Relaxed structures from a DFT study of interstitial Ti inside the layer in free-standing monolayer 2H-MoTe2

They can include metastable forms and reference structures, such as a clean host or a free molecule. Learned potentials proposed many of the starting structures, and made any amorphous part.

A slab (Mo36Te72Ti, net moment 4 μB), relaxed in r2SCAN+rVV10:
109
Lattice="21.2375 0 0 -10.6187 18.3922 0 0 0 20" pbc="T T F"
Te -1.769 5.233 8.139
Te 1.764 5.296 8.102
Te -6.947 14.233 8.12
Te 6.92 14.204 8.11
Te -5.119 17.287 8.108
Te 8.651 17.285 8.082
Te 7.077 2.041 8.211
Te 14.164 2.039 8.204
Te 10.626 2.057 8.199
Te -0.048 2.165 8.232
Te 5.294 5.115 8.209
Te 8.847 5.114 8.213
Te 12.395 5.112 8.211
Te 15.939 5.111 8.212
Te -3.557 8.196 8.203
Te -0.019 8.242 8.204
Te 3.539 8.209 8.205
Te 7.083 8.177 8.201
Te 10.618 8.187 8.212
Te 14.146 8.176 8.197
Te -5.3 11.217 8.207
Te -1.768 11.246 8.187
Te 1.746 11.246 8.19
Te 5.271 11.214 8.203
Te 8.834 11.26 8.21
Te 12.379 11.267 8.213
Te -3.48 14.269 8.206
Te 0 14.293 8.192
Te 3.475 14.273 8.2
Te -8.645 17.269 8.177
Te 5.202 17.302 8.158
Te -1.714 17.368 8.203
Te 1.757 17.368 8.2
Te 3.465 2.024 8.293
Te 17.735 1.998 8.278
Te 10.585 14.414 8.31
Mo 10.637 0.017 10
Mo 1.505 0.869 9.999
Mo 5.318 3.079 10
Mo 8.852 3.06 10
Mo 12.39 3.061 10
Mo 15.91 3.069 10
Mo -1.796 3.317 10
Mo 1.683 3.462 10
Mo 7.067 6.14 10
Mo 10.62 6.138 10
Mo 14.163 6.145 10
Mo -3.525 6.165 10
Mo 0.009 6.211 10
Mo 3.519 6.171 10
Mo -1.792 9.235 10
Mo 1.76 9.231 10
Mo 5.311 9.19 10
Mo 8.838 9.21 10
Mo 12.395 9.213 10
Mo 15.909 9.188 10
Mo -3.519 12.236 10
Mo 3.497 12.241 10
Mo 7.021 12.247 10
Mo -7.051 12.274 10
Mo -0.011 12.261 10
Mo 10.602 12.278 10
Mo -8.567 15.186 10
Mo 8.49 15.209 10
Mo -5.239 15.299 10
Mo -1.734 15.319 10
Mo 1.737 15.319 10
Mo 5.243 15.261 10
Ti 10.431 16.987 10
Mo -6.743 18.174 10
Mo 6.902 18.235 10
Mo -3.491 18.365 10
Mo 3.518 18.372 10
Te 3.465 2.023 11.707
Te 17.735 1.998 11.722
Te 10.586 14.414 11.69
Te 7.077 2.041 11.789
Te 14.165 2.039 11.796
Te 10.626 2.057 11.801
Te -0.048 2.164 11.768
Te 5.294 5.115 11.791
Te 8.847 5.114 11.788
Te 12.395 5.112 11.79
Te 15.939 5.111 11.788
Te -3.557 8.196 11.798
Te -0.019 8.242 11.797
Te 3.539 8.209 11.796
Te 7.083 8.177 11.8
Te 10.618 8.188 11.788
Te 14.146 8.176 11.803
Te -5.301 11.217 11.793
Te -1.768 11.246 11.813
Te 1.746 11.246 11.81
Te 5.271 11.214 11.798
Te 8.834 11.26 11.791
Te 12.379 11.267 11.787
Te -3.48 14.269 11.795
Te 0 14.293 11.809
Te 3.475 14.274 11.801
Te -8.645 17.269 11.823
Te 5.203 17.302 11.842
Te -1.714 17.368 11.798
Te 1.757 17.368 11.801
Te -1.769 5.233 11.862
Te 1.764 5.296 11.898
Te -6.947 14.233 11.88
Te 6.92 14.204 11.891
Te -5.119 17.287 11.892
Te 8.651 17.285 11.918

A slab (Mo36Te72Ti, charge +1, net moment 1 μB), relaxed in r2SCAN+rVV10:
109
Lattice="21.2375 0 0 -10.6187 18.3922 0 0 0 20" pbc="T T F"
Te 8.85 17.58 7.999
Te 12.545 11.15 8.083
Te 5.153 11.15 8.084
Te 0.021 2.089 8.214
Te 3.555 2.063 8.199
Te 7.086 2.051 8.199
Te 10.613 2.051 8.199
Te 14.145 2.063 8.2
Te 17.678 2.09 8.213
Te -1.769 5.125 8.2
Te 1.766 5.12 8.192
Te 5.31 5.106 8.2
Te 8.85 5.116 8.214
Te 12.39 5.106 8.2
Te 15.934 5.12 8.193
Te 3.511 8.146 8.21
Te 14.189 8.146 8.21
Te -3.528 8.174 8.199
Te -0.011 8.174 8.199
Te 7.062 8.174 8.206
Te 10.638 8.173 8.205
Te -5.26 11.238 8.209
Te -1.769 11.239 8.195
Te 1.721 11.238 8.208
Te -7.033 14.298 8.205
Te -3.52 14.316 8.195
Te -0.018 14.316 8.195
Te 3.496 14.299 8.206
Te 6.985 14.3 8.216
Te 10.714 14.303 8.218
Te -8.84 17.409 8.206
Te -5.301 17.382 8.214
Te -1.769 17.384 8.202
Te 1.763 17.381 8.213
Te 5.303 17.41 8.206
Te 8.85 11.246 8.266
Mo -0.003 0.034 10
Mo 3.54 0.028 10
Mo 7.088 0.015 10
Mo 10.612 0.015 10
Mo 14.16 0.027 10
Mo 17.705 0.037 10
Mo -1.77 3.095 10
Mo 1.798 3.101 10
Mo 5.323 3.071 10
Mo 8.85 3.069 10
Mo 12.377 3.071 10
Mo 15.903 3.1 10
Mo -3.539 6.138 10
Mo 0.001 6.138 10
Mo 3.532 6.111 10
Mo 7.064 6.14 10
Mo 10.636 6.14 10
Mo 14.167 6.111 10
Mo 8.851 9.149 10
Mo -5.285 9.191 10.001
Mo -1.769 9.2 10.001
Mo 1.747 9.192 10
Mo 5.274 9.202 10
Mo 12.425 9.202 10
Mo 6.7 12.09 10
Mo 11 12.09 10
Mo -7.055 12.231 10
Mo 3.516 12.229 10
Mo -3.508 12.277 10.001
Mo -0.03 12.277 10
Mo 8.851 13.434 10
Mo -5.279 15.32 10
Mo -1.769 15.34 10
Mo 1.741 15.321 10
Mo -8.757 15.382 10
Mo 5.223 15.382 10
Ti 8.845 15.93 10
Te 8.85 11.246 11.735
Te 0.021 2.089 11.786
Te 3.555 2.063 11.801
Te 7.086 2.051 11.801
Te 10.613 2.051 11.801
Te 14.145 2.063 11.801
Te 17.678 2.09 11.788
Te -1.769 5.125 11.801
Te 1.766 5.12 11.809
Te 5.31 5.106 11.801
Te 8.85 5.116 11.787
Te 12.39 5.106 11.801
Te 15.934 5.12 11.808
Te 3.511 8.146 11.791
Te 14.188 8.146 11.791
Te -3.528 8.174 11.802
Te -0.011 8.174 11.802
Te 7.062 8.174 11.795
Te 10.638 8.173 11.796
Te -5.26 11.238 11.792
Te -1.769 11.239 11.806
Te 1.721 11.238 11.793
Te -7.034 14.299 11.796
Te -3.52 14.316 11.805
Te -0.018 14.316 11.806
Te 3.496 14.299 11.795
Te 6.986 14.3 11.784
Te 10.714 14.303 11.782
Te -8.84 17.409 11.795
Te -5.301 17.382 11.787
Te -1.769 17.384 11.799
Te 1.763 17.381 11.787
Te 5.303 17.41 11.794
Te 5.154 11.15 11.917
Te 12.545 11.15 11.917
Te 8.85 17.58 12.001

A slab (Mo36Te72Ti, charge +1, net moment 1 μB), relaxed in r2SCAN+rVV10:
109
Lattice="21.2375 0 0 -10.6187 18.3922 0 0 0 20" pbc="T T F"
Te 0.001 2.205 8.144
Te -1.768 5.242 8.125
Te 1.78 5.294 8.096
Te 8.659 17.237 8.063
Te -5.155 17.289 8.095
Te 5.154 17.293 8.101
Te 7.083 2.031 8.205
Te 10.627 2.047 8.196
Te 14.17 2.024 8.208
Te 5.308 5.109 8.204
Te 8.853 5.104 8.213
Te 12.402 5.1 8.211
Te 15.945 5.092 8.206
Te -3.56 8.196 8.209
Te -0.008 8.233 8.206
Te 3.565 8.21 8.209
Te 7.095 8.171 8.199
Te 10.625 8.168 8.2
Te 14.151 8.163 8.198
Te -5.309 11.225 8.196
Te -1.769 11.242 8.189
Te 1.761 11.242 8.195
Te 5.302 11.228 8.191
Te 8.85 11.234 8.201
Te 12.385 11.242 8.216
Te -7.013 14.27 8.181
Te -3.505 14.264 8.205
Te -0.005 14.287 8.191
Te 3.498 14.267 8.202
Te 7.011 14.257 8.208
Te 10.609 14.33 8.22
Te -8.753 17.297 8.218
Te -1.74 17.359 8.207
Te 1.736 17.354 8.202
Te 3.485 2.015 8.297
Te 17.775 1.971 8.317
Mo 10.62 0.011 10
Ti 19.904 0.546 10
Mo 1.505 0.896 10
Mo 8.855 3.047 10
Mo 12.394 3.048 10
Mo 5.336 3.076 10
Mo 15.932 3.051 10
Mo -1.697 3.355 10
Mo 1.696 3.468 10
Mo -3.519 6.147 10
Mo 7.071 6.134 10
Mo 10.627 6.13 10
Mo 14.178 6.127 10
Mo 0 6.181 10
Mo 3.534 6.155 10
Mo -1.784 9.226 10
Mo 1.776 9.219 10
Mo 5.337 9.207 10
Mo 8.858 9.19 10
Mo 12.39 9.186 10
Mo 15.904 9.198 10
Mo -3.532 12.229 10
Mo 3.529 12.232 10
Mo 7.059 12.227 10
Mo -7.056 12.259 10
Mo -0.007 12.257 10
Mo 10.602 12.27 10
Mo -8.765 15.224 10
Mo -5.255 15.319 10
Mo -1.751 15.306 10
Mo 1.741 15.305 10
Mo 5.241 15.319 10
Mo 8.758 15.284 10
Mo -6.778 18.137 10
Mo 6.808 18.138 10
Mo -3.524 18.363 10
Mo 3.51 18.351 10
Te 3.485 2.015 11.703
Te 17.775 1.971 11.682
Te 7.083 2.031 11.795
Te 10.627 2.047 11.804
Te 14.17 2.024 11.792
Te 5.308 5.109 11.796
Te 8.853 5.104 11.786
Te 12.402 5.1 11.789
Te 15.945 5.092 11.793
Te -3.56 8.196 11.791
Te -0.008 8.233 11.793
Te 3.565 8.21 11.79
Te 7.095 8.171 11.8
Te 10.625 8.168 11.799
Te 14.151 8.164 11.802
Te -5.309 11.225 11.803
Te -1.769 11.242 11.81
Te 1.761 11.242 11.805
Te 5.302 11.228 11.808
Te 8.85 11.233 11.798
Te 12.385 11.242 11.784
Te -7.013 14.27 11.819
Te -3.505 14.264 11.794
Te -0.005 14.287 11.808
Te 3.498 14.267 11.797
Te 7.01 14.257 11.791
Te 10.609 14.33 11.78
Te -8.753 17.298 11.782
Te -1.74 17.359 11.793
Te 1.735 17.354 11.797
Te 0.002 2.205 11.856
Te -1.768 5.242 11.875
Te 1.78 5.295 11.903
Te 8.659 17.237 11.937
Te -5.155 17.289 11.905
Te 5.154 17.292 11.898

A slab (Mo36Te72Ti, charge +1, net moment 1 μB), relaxed in r2SCAN+rVV10:
109
Lattice="21.2375 0 0 -10.6187 18.3922 0 0 0 20" pbc="T T F"
Te -1.763 5.291 8.074
Te -8.689 17.286 8.075
Te 5.165 17.287 8.078
Te 3.577 2.031 8.207
Te 14.136 2.031 8.207
Te 0.06 2.079 8.24
Te 7.098 2.05 8.199
Te 10.614 2.05 8.2
Te 17.654 2.079 8.242
Te 1.777 5.148 8.207
Te 5.319 5.116 8.213
Te 8.855 5.116 8.204
Te 12.392 5.115 8.213
Te 15.934 5.147 8.205
Te -3.549 8.227 8.207
Te 0.022 8.228 8.207
Te 3.554 8.189 8.2
Te 7.087 8.179 8.205
Te 10.623 8.178 8.204
Te 14.156 8.189 8.198
Te -5.295 11.25 8.192
Te 5.312 11.234 8.202
Te 8.855 11.242 8.215
Te 12.398 11.233 8.2
Te -1.763 11.259 8.199
Te 1.769 11.25 8.195
Te -7.04 14.273 8.209
Te -3.522 14.304 8.199
Te -0.003 14.304 8.201
Te 3.514 14.273 8.211
Te 7.057 14.293 8.21
Te 10.653 14.292 8.207
Te 8.858 17.315 8.243
Te -5.253 17.365 8.207
Te -1.762 17.366 8.194
Te 1.729 17.365 8.21
Mo 7.12 0.009 10.002
Mo 10.592 0.01 10.003
Ti 19.477 1.028 9.998
Mo 1.855 3.115 9.999
Mo 5.334 3.059 10.001
Mo 8.856 3.071 10.002
Mo 12.379 3.058 10.002
Mo 15.858 3.115 10
Mo -1.763 3.49 9.998
Mo 7.092 6.139 10.003
Mo 10.619 6.139 10.002
Mo -3.51 6.184 9.999
Mo -0.018 6.186 9.999
Mo 3.545 6.157 10.001
Mo 14.167 6.156 10
Mo -5.324 9.229 10
Mo -1.763 9.229 10.001
Mo 1.797 9.228 10.002
Mo 5.316 9.201 10.004
Mo 8.856 9.193 10.004
Mo 12.393 9.2 10.002
Mo -7.06 12.234 10.001
Mo 3.533 12.235 10.004
Mo -3.531 12.268 10.001
Mo 0.003 12.269 10.003
Mo 7.067 12.258 10.004
Mo 10.644 12.258 10.003
Mo 8.857 15.243 10.002
Mo -8.791 15.328 10.001
Mo -5.279 15.319 10.001
Mo -1.763 15.328 10.003
Mo 1.754 15.319 10.004
Mo 5.262 15.329 10.004
Mo -10.247 18.189 10
Mo 6.726 18.188 10.001
Mo -7.041 18.35 10
Mo 3.517 18.353 10.002
Te 3.576 2.031 11.793
Te 14.138 2.033 11.795
Te 0.059 2.079 11.757
Te 7.097 2.05 11.804
Te 10.614 2.051 11.805
Te 17.655 2.08 11.756
Te 1.776 5.147 11.793
Te 5.318 5.115 11.791
Te 8.856 5.115 11.8
Te 12.394 5.115 11.79
Te 15.935 5.148 11.794
Te -3.549 8.226 11.792
Te 0.021 8.226 11.794
Te 3.553 8.188 11.805
Te 7.087 8.178 11.801
Te 10.624 8.178 11.801
Te 14.157 8.188 11.803
Te -5.295 11.249 11.81
Te 1.768 11.249 11.811
Te 5.312 11.233 11.807
Te 8.856 11.242 11.792
Te 12.399 11.233 11.804
Te -1.764 11.257 11.804
Te -7.04 14.273 11.793
Te -3.523 14.304 11.804
Te -0.004 14.304 11.805
Te 3.514 14.274 11.797
Te 7.058 14.295 11.797
Te 10.654 14.293 11.797
Te 8.859 17.318 11.758
Te -5.254 17.365 11.795
Te -1.763 17.366 11.81
Te 1.729 17.366 11.796
Te -1.764 5.291 11.924
Te -8.689 17.287 11.925
Te 5.166 17.289 11.926

A slab (Mo36Te72Ti, charge +1, net moment 3 μB), relaxed in r2SCAN+rVV10:
109
Lattice="21.2375 0 0 -10.6187 18.3922 0 0 0 20" pbc="T T F"
Te -1.766 5.275 8.114
Te 1.792 5.329 8.105
Te 8.698 17.239 8.102
Te -5.162 17.28 8.095
Te 5.161 17.287 8.102
Te 7.076 2.029 8.208
Te 10.624 2.043 8.197
Te 14.173 2.02 8.209
Te 0.019 2.288 8.168
Te 5.307 5.109 8.207
Te 8.852 5.098 8.211
Te 12.401 5.095 8.212
Te 15.947 5.088 8.209
Te -3.562 8.201 8.212
Te 3.569 8.229 8.205
Te 7.094 8.167 8.199
Te 10.624 8.161 8.204
Te 14.151 8.157 8.195
Te -0.003 8.256 8.204
Te -5.31 11.221 8.198
Te -1.77 11.249 8.189
Te 5.305 11.232 8.194
Te 8.846 11.224 8.201
Te 12.389 11.227 8.211
Te 1.762 11.255 8.193
Te 7.004 14.25 8.186
Te -7.015 14.258 8.174
Te -3.507 14.264 8.205
Te -0.007 14.293 8.193
Te 3.497 14.271 8.203
Te 10.6 14.303 8.225
Te -8.773 17.277 8.228
Te -1.745 17.359 8.206
Te 1.737 17.356 8.204
Te 3.477 1.999 8.291
Te 17.784 1.971 8.31
Mo 10.617 0.007 10
Ti 19.906 0.596 10
Mo 1.5 0.885 9.999
Mo 8.852 3.045 10
Mo 12.396 3.042 10.001
Mo 15.937 3.046 10
Mo 5.322 3.068 10
Mo -1.74 3.405 10
Mo 1.743 3.484 10
Mo -3.519 6.147 10.001
Mo 7.075 6.129 10
Mo 10.625 6.121 10.001
Mo 14.18 6.124 10.001
Mo 0.007 6.215 10
Mo 3.545 6.184 10
Mo -1.784 9.235 10.001
Mo 1.781 9.237 10.001
Mo 5.34 9.211 10
Mo 8.854 9.184 10.001
Mo 12.395 9.177 10.001
Mo 15.899 9.194 10.001
Mo -7.06 12.249 10.001
Mo -3.532 12.229 10.001
Mo 3.528 12.239 10.001
Mo 7.062 12.236 10
Mo 10.607 12.241 10
Mo -0.008 12.262 10.001
Mo -8.761 15.194 10
Mo 8.733 15.241 10
Mo -5.26 15.31 10
Mo -1.755 15.309 10.001
Mo 1.742 15.308 10.001
Mo 5.248 15.312 10
Mo -6.784 18.124 10
Mo 6.803 18.142 10
Mo 3.518 18.349 10.001
Mo -3.529 18.36 10
Te 3.477 1.999 11.708
Te 17.784 1.971 11.691
Te 7.075 2.029 11.793
Te 10.624 2.043 11.804
Te 14.173 2.02 11.792
Te 0.019 2.287 11.831
Te 5.307 5.108 11.793
Te 8.852 5.098 11.79
Te 12.401 5.095 11.789
Te 15.947 5.088 11.792
Te -3.562 8.2 11.79
Te 3.569 8.228 11.796
Te 7.094 8.166 11.801
Te 10.624 8.161 11.798
Te 14.151 8.157 11.806
Te -0.003 8.256 11.797
Te -5.31 11.221 11.803
Te -1.77 11.249 11.813
Te 5.305 11.232 11.807
Te 8.846 11.224 11.8
Te 12.389 11.227 11.79
Te 1.762 11.255 11.808
Te 7.004 14.25 11.814
Te -7.015 14.258 11.826
Te -3.508 14.264 11.796
Te -0.007 14.293 11.808
Te 3.498 14.271 11.798
Te 10.6 14.304 11.775
Te -8.773 17.277 11.771
Te -1.745 17.359 11.795
Te 1.737 17.356 11.797
Te -1.766 5.274 11.887
Te 1.792 5.328 11.895
Te 8.699 17.239 11.898
Te -5.163 17.28 11.905
Te 5.161 17.287 11.899

A slab (Mo36Te72Ti, charge +1, net moment 1 μB), relaxed in HSE06:
109
Lattice="21.0747 0 0 -10.5374 18.2512 0 0 0 20" pbc="T T F"
Te 8.781 17.447 8.001
Te 5.108 11.058 8.093
Te 12.454 11.058 8.092
Te 3.527 2.048 8.205
Te 7.031 2.033 8.206
Te 10.53 2.033 8.206
Te 14.034 2.048 8.205
Te 0.021 2.073 8.22
Te 17.541 2.072 8.221
Te -1.756 5.081 8.206
Te 1.75 5.078 8.198
Te 5.267 5.063 8.206
Te 8.781 5.074 8.221
Te 12.295 5.063 8.207
Te 15.811 5.078 8.198
Te -3.501 8.106 8.205
Te -0.012 8.107 8.205
Te 3.481 8.078 8.217
Te 7.005 8.106 8.212
Te 10.557 8.106 8.212
Te 14.081 8.078 8.217
Te -5.217 11.147 8.214
Te -1.757 11.148 8.201
Te 1.704 11.147 8.215
Te -6.977 14.184 8.211
Te -3.492 14.202 8.201
Te -0.021 14.202 8.201
Te 3.464 14.184 8.211
Te 6.924 14.184 8.231
Te 10.637 14.185 8.23
Te -5.261 17.245 8.222
Te -1.757 17.248 8.209
Te 1.749 17.245 8.223
Te -8.773 17.276 8.213
Te 5.26 17.276 8.213
Te 8.78 11.156 8.275
Mo -0.004 0.033 10
Mo 3.509 0.029 10
Mo 7.033 0.013 10
Mo 10.529 0.013 10
Mo 14.053 0.029 10
Mo 17.566 0.033 10
Mo 5.282 3.045 10
Mo 8.781 3.042 10
Mo 12.279 3.045 10
Mo -1.756 3.068 10
Mo 1.784 3.076 10
Mo 15.778 3.076 10
Mo -3.512 6.087 10
Mo -0.001 6.087 10
Mo 3.502 6.059 10
Mo 7.006 6.09 10
Mo 10.556 6.09 10
Mo 14.06 6.059 10
Mo -5.243 9.117 10
Mo -1.757 9.125 10
Mo 1.73 9.117 10
Mo 5.231 9.124 10
Mo 8.781 9.069 10
Mo 12.331 9.124 10
Mo 6.645 11.991 10
Mo 10.917 11.991 10
Mo -6.995 12.131 10
Mo 3.483 12.131 10
Mo -3.481 12.179 10
Mo -0.032 12.179 10
Mo 8.781 13.327 10
Mo -5.238 15.197 10
Mo -1.757 15.22 10
Mo 1.724 15.196 10
Mo -8.682 15.268 10
Mo 5.169 15.268 10
Ti 8.783 15.822 10
Te 8.78 11.157 11.725
Te 3.527 2.047 11.795
Te 7.031 2.032 11.794
Te 10.53 2.032 11.794
Te 14.034 2.047 11.795
Te 0.021 2.073 11.779
Te 17.541 2.072 11.779
Te -1.757 5.081 11.793
Te 1.75 5.078 11.801
Te 5.267 5.063 11.793
Te 8.781 5.074 11.779
Te 12.295 5.063 11.793
Te 15.811 5.078 11.801
Te -3.501 8.107 11.794
Te -0.012 8.107 11.794
Te 3.48 8.078 11.783
Te 7.005 8.106 11.788
Te 10.557 8.106 11.788
Te 14.081 8.078 11.783
Te -5.217 11.147 11.785
Te -1.757 11.148 11.798
Te 1.704 11.147 11.785
Te -6.977 14.184 11.788
Te -3.492 14.202 11.798
Te -0.021 14.202 11.798
Te 3.464 14.184 11.789
Te 6.925 14.185 11.769
Te 10.637 14.185 11.769
Te -5.261 17.245 11.777
Te -1.757 17.248 11.791
Te 1.748 17.245 11.777
Te -8.773 17.276 11.787
Te 5.26 17.276 11.787
Te 5.107 11.058 11.907
Te 12.454 11.058 11.907
Te 8.781 17.447 11.999

A slab (Mo36Te72Ti, charge +1, net moment 3 μB), relaxed in HSE06:
109
Lattice="21.0747 0 0 -10.5374 18.2512 0 0 0 20" pbc="T T F"
Te -1.755 5.245 8.122
Te 1.777 5.306 8.115
Te -5.117 17.149 8.104
Te 8.618 17.104 8.093
Te 5.117 17.161 8.113
Te 7.023 2.019 8.215
Te 10.542 2.034 8.203
Te 14.06 2.013 8.216
Te 0.018 2.288 8.187
Te 5.265 5.078 8.215
Te 8.784 5.066 8.218
Te 12.305 5.063 8.219
Te 15.823 5.059 8.214
Te -3.535 8.148 8.218
Te 7.038 8.11 8.207
Te 10.542 8.103 8.208
Te 14.043 8.101 8.203
Te -0.004 8.206 8.208
Te 3.542 8.178 8.211
Te -5.267 11.142 8.202
Te 8.776 11.139 8.207
Te 12.296 11.144 8.221
Te -1.755 11.171 8.196
Te 1.749 11.177 8.201
Te 5.264 11.154 8.199
Te 6.95 14.146 8.193
Te -6.958 14.153 8.181
Te -3.477 14.159 8.211
Te -0.006 14.191 8.198
Te 3.47 14.169 8.209
Te 10.518 14.189 8.23
Te -8.701 17.146 8.247
Te -1.73 17.232 8.213
Te 1.722 17.229 8.21
Te 3.453 1.991 8.297
Te 17.639 1.961 8.319
Mo 10.536 0.015 10
Ti 19.779 0.544 10
Mo 1.499 0.896 10
Mo 8.785 3.028 10
Mo 12.298 3.026 10
Mo 15.807 3.035 10
Mo 5.285 3.052 10
Mo -1.742 3.39 10
Mo 1.736 3.473 10
Mo -3.496 6.112 10
Mo 7.019 6.088 10
Mo 10.542 6.081 10
Mo 14.071 6.083 10
Mo 0.005 6.187 10
Mo 3.521 6.154 10
Mo 8.786 9.116 10
Mo 12.297 9.108 10
Mo 15.777 9.134 10
Mo -1.768 9.174 10
Mo 1.765 9.175 10
Mo 5.298 9.151 10
Mo -3.505 12.141 10
Mo 7.006 12.147 10
Mo 10.521 12.147 10
Mo -7 12.16 10
Mo -0.007 12.178 10
Mo 3.503 12.154 10
Mo -8.699 15.069 10
Mo 8.667 15.125 10
Mo -5.213 15.193 10
Mo -1.739 15.197 10
Mo 1.728 15.197 10
Mo 5.207 15.197 10
Mo -6.726 17.99 10
Mo 6.755 18.007 10
Mo -3.498 18.225 10
Mo 3.485 18.217 10
Te 3.453 1.991 11.703
Te 17.639 1.96 11.681
Te 7.023 2.019 11.785
Te 10.542 2.034 11.797
Te 14.06 2.013 11.785
Te 0.017 2.288 11.813
Te 5.265 5.078 11.785
Te 8.784 5.066 11.782
Te 12.305 5.063 11.781
Te 15.823 5.059 11.786
Te -3.535 8.148 11.782
Te 7.038 8.11 11.793
Te 10.542 8.103 11.792
Te 14.043 8.101 11.798
Te -0.004 8.206 11.792
Te 3.542 8.179 11.789
Te -5.267 11.142 11.798
Te 8.775 11.139 11.793
Te 12.296 11.144 11.779
Te -1.755 11.171 11.804
Te 1.749 11.177 11.799
Te 5.264 11.154 11.801
Te 6.95 14.146 11.807
Te -6.958 14.153 11.819
Te -3.477 14.159 11.789
Te -0.005 14.191 11.802
Te 3.47 14.169 11.791
Te 10.518 14.189 11.77
Te -8.701 17.146 11.753
Te -1.729 17.232 11.787
Te 1.722 17.229 11.79
Te -1.755 5.245 11.879
Te 1.777 5.306 11.885
Te -5.117 17.149 11.896
Te 8.618 17.105 11.907
Te 5.117 17.161 11.887

A slab (Mo36Te72Ti), relaxed in HSE06:
109
Lattice="21.0747 0 0 -10.5374 18.2512 0 0 0 20" pbc="T T F"
Te 8.784 17.439 8.036
Te 5.096 11.055 8.091
Te 12.471 11.055 8.091
Te 3.529 2.05 8.211
Te 7.033 2.032 8.208
Te 10.534 2.032 8.207
Te 14.038 2.05 8.21
Te 0.022 2.077 8.216
Te 17.546 2.076 8.217
Te -1.754 5.081 8.209
Te 1.752 5.078 8.199
Te 5.269 5.067 8.207
Te 8.783 5.076 8.224
Te 12.298 5.067 8.207
Te 15.815 5.078 8.199
Te -3.496 8.103 8.204
Te -0.012 8.103 8.204
Te 3.478 8.078 8.219
Te 7.007 8.11 8.215
Te 10.56 8.11 8.215
Te 14.089 8.078 8.22
Te -5.204 11.14 8.209
Te -1.754 11.145 8.205
Te 1.696 11.14 8.209
Te -6.976 14.18 8.225
Te -3.488 14.197 8.2
Te -0.02 14.197 8.2
Te 3.468 14.179 8.224
Te -5.26 17.241 8.224
Te -1.754 17.245 8.214
Te 1.753 17.241 8.224
Te -8.77 17.288 8.207
Te 5.263 17.288 8.206
Te 8.783 11.153 8.258
Te 6.925 14.197 8.254
Te 10.641 14.197 8.252
Mo 3.515 0.029 10
Mo 7.033 0.012 10
Mo 10.534 0.013 10
Mo 14.054 0.03 10
Mo 0.018 0.056 10
Mo 17.55 0.055 10
Mo 8.784 3.041 10
Mo 12.28 3.05 10
Mo -1.753 3.068 10
Mo 1.779 3.08 10
Mo 5.287 3.05 10
Mo 15.787 3.08 10
Mo -3.51 6.088 10
Mo 0.002 6.088 10
Mo 3.502 6.058 10
Mo 7.008 6.092 10
Mo 10.559 6.092 10
Mo 14.065 6.058 10
Mo -5.23 9.115 10
Mo -1.754 9.118 10
Mo 1.722 9.115 10
Mo 5.226 9.12 10
Mo 8.783 9.072 10
Mo 12.34 9.12 10
Mo 6.632 11.979 10
Mo 10.936 11.98 10
Mo -6.973 12.103 10
Mo 3.465 12.104 10
Mo -3.478 12.175 10
Mo -0.03 12.175 10
Mo 8.784 13.273 10
Mo -5.224 15.194 10
Mo -1.754 15.21 10
Mo 1.716 15.193 10
Mo -8.675 15.294 10
Mo 5.165 15.295 10
Ti 8.788 15.734 10
Te 8.783 11.153 11.742
Te 6.925 14.197 11.746
Te 10.641 14.197 11.748
Te 3.529 2.05 11.79
Te 7.033 2.032 11.793
Te 10.534 2.032 11.793
Te 14.038 2.05 11.79
Te 0.021 2.076 11.785
Te 17.546 2.076 11.784
Te -1.754 5.081 11.791
Te 1.752 5.078 11.802
Te 5.269 5.067 11.793
Te 8.783 5.076 11.776
Te 12.298 5.067 11.793
Te 15.815 5.078 11.802
Te -3.496 8.103 11.796
Te -0.012 8.103 11.796
Te 3.478 8.078 11.781
Te 7.007 8.11 11.785
Te 10.56 8.11 11.786
Te 14.089 8.078 11.781
Te -5.204 11.14 11.792
Te -1.754 11.145 11.796
Te 1.696 11.14 11.791
Te -6.977 14.18 11.776
Te -3.488 14.197 11.8
Te -0.019 14.197 11.8
Te 3.468 14.179 11.776
Te -5.26 17.241 11.777
Te -1.754 17.245 11.786
Te 1.753 17.241 11.776
Te -8.771 17.288 11.793
Te 5.263 17.288 11.794
Te 5.096 11.055 11.909
Te 12.471 11.055 11.909
Te 8.784 17.439 11.964
